Relaxed structures from a DFT study of these cases:
- MoCl5 adsorbed on 4H-SiC(0001), with one OH on each top Si atom
- the reaction O-H* + MoCl5 → O-MoCl4* + HCl on 4H-SiC(0001), with one OH on each top Si atom

They can include metastable forms and reference structures, such as a clean host or a free molecule. Learned potentials proposed many of the starting structures, and made any amorphous part.

A slab (C48Cl4H23MoO12Si48, net moment 1 μB), relaxed in r2SCAN+rVV10 with the first 36 atoms held:
136
Lattice="10.6518 0 0 -5.3259 9.2248 0 0 0 30" pbc="T T F"
H 0 0 6
H 5.326 0 6
H 2.663 1.538 6
H 7.989 1.538 6
H 0 3.075 6
H 5.326 3.075 6
H -2.663 4.613 6
H 2.663 4.613 6
H 0 6.15 6
H 5.326 6.15 6
H -2.663 7.688 6
H 2.663 7.688 6
C 0 0 7.098
C 5.326 0 7.098
C 2.663 1.537 7.098
C 7.989 1.537 7.098
C 0 3.075 7.098
C 5.326 3.075 7.098
C -2.663 4.612 7.098
C 2.663 4.612 7.098
C 0 6.15 7.098
C 5.326 6.15 7.098
C -2.663 7.687 7.098
C 2.663 7.687 7.098
Si 3.551 0 7.729
Si 8.877 0 7.729
Si 0.888 1.537 7.729
Si 6.214 1.537 7.729
Si -1.775 3.075 7.729
Si 3.551 3.075 7.729
Si 0.888 4.612 7.729
Si 6.213 4.612 7.729
Si -1.775 6.15 7.729
Si 3.551 6.15 7.729
Si -4.438 7.687 7.729
Si 0.888 7.687 7.729
C 8.878 -0.001 9.617
C 0.888 1.538 9.617
C 6.214 1.538 9.616
C -1.775 3.074 9.616
C 3.55 3.072 9.617
C 0.887 4.614 9.616
C 6.214 4.613 9.615
C 3.551 6.149 9.615
C -1.777 6.151 9.618
C -4.438 7.689 9.618
C 0.889 7.688 9.616
C -1.775 9.224 9.616
Si 0.001 0.002 10.247
Si 5.327 0 10.245
Si 2.662 1.534 10.248
Si 7.989 1.536 10.245
Si 0 3.077 10.246
Si 5.326 3.076 10.244
Si -2.663 4.612 10.246
Si 2.663 4.611 10.244
Si -0.001 6.152 10.246
Si 5.326 6.151 10.246
Si 2.664 7.685 10.245
Si -2.664 7.689 10.25
C 0.001 0.005 12.135
C 5.327 0.001 12.125
C 2.662 1.53 12.133
C 7.99 1.534 12.129
C 0.001 3.078 12.13
C 5.327 3.078 12.124
C -2.662 4.61 12.127
C 2.663 4.609 12.124
C -0.002 6.155 12.127
C 5.328 6.153 12.129
C -2.666 7.689 12.138
C 2.665 7.682 12.128
Si -0.888 1.544 12.762
Si 4.442 1.54 12.76
Si 1.78 3.071 12.761
Si 7.101 3.072 12.761
Si -0.887 4.618 12.764
Si 4.438 4.615 12.76
Si -3.548 6.145 12.766
Si 1.773 6.143 12.761
Si -0.889 7.693 12.769
Si 4.44 7.691 12.761
Si -3.555 9.223 12.782
Si 1.775 9.218 12.761
C 4.448 1.547 14.641
C 1.788 3.064 14.646
C 7.106 3.062 14.649
C 4.444 4.623 14.649
C 1.776 6.134 14.647
C 1.781 9.207 14.649
C -0.886 1.556 14.661
C -0.881 4.626 14.654
C -3.541 6.136 14.652
C -0.889 7.703 14.659
C 4.444 7.695 14.657
C -3.56 9.22 14.704
Si 5.338 0.015 15.265
Si 10.629 0.016 15.254
Si 2.689 1.539 15.274
Si 7.99 1.522 15.256
Si 0.023 3.099 15.256
Si 5.34 3.087 15.261
Si -2.648 4.593 15.27
Si 2.678 4.601 15.265
Si 0.01 6.167 15.271
Si 5.345 6.153 15.257
Si -2.654 7.665 15.288
Si 2.669 7.663 15.256
O 5.464 0.073 16.904
O 2.923 1.522 16.898
O 8.104 1.468 16.901
O 0.21 3.125 16.889
O 5.482 3.14 16.902
O -2.525 4.537 16.908
O 2.813 4.556 16.907
O 0.134 6.217 16.911
O 5.498 6.203 16.892
O -2.544 7.598 16.931
O 2.832 7.593 16.887
O 10.514 0.09 16.958
H 4.666 0.392 17.353
H 7.285 1.256 17.379
H -0.554 3.378 17.432
H 4.66 3.364 17.364
H 7.34 4.205 17.364
H 1.993 4.33 17.37
H 4.689 6.362 17.4
H -0.668 6.518 17.363
H -3.303 7.191 17.376
H 2.032 7.417 17.402
H 2.19 1.48 17.53
Mo 9.964 0.376 18.657
Cl 1.369 0.995 19.528
Cl -1.288 2.478 19.481
Cl 2.517 9.096 19.488
Cl 5.161 7.586 19.616
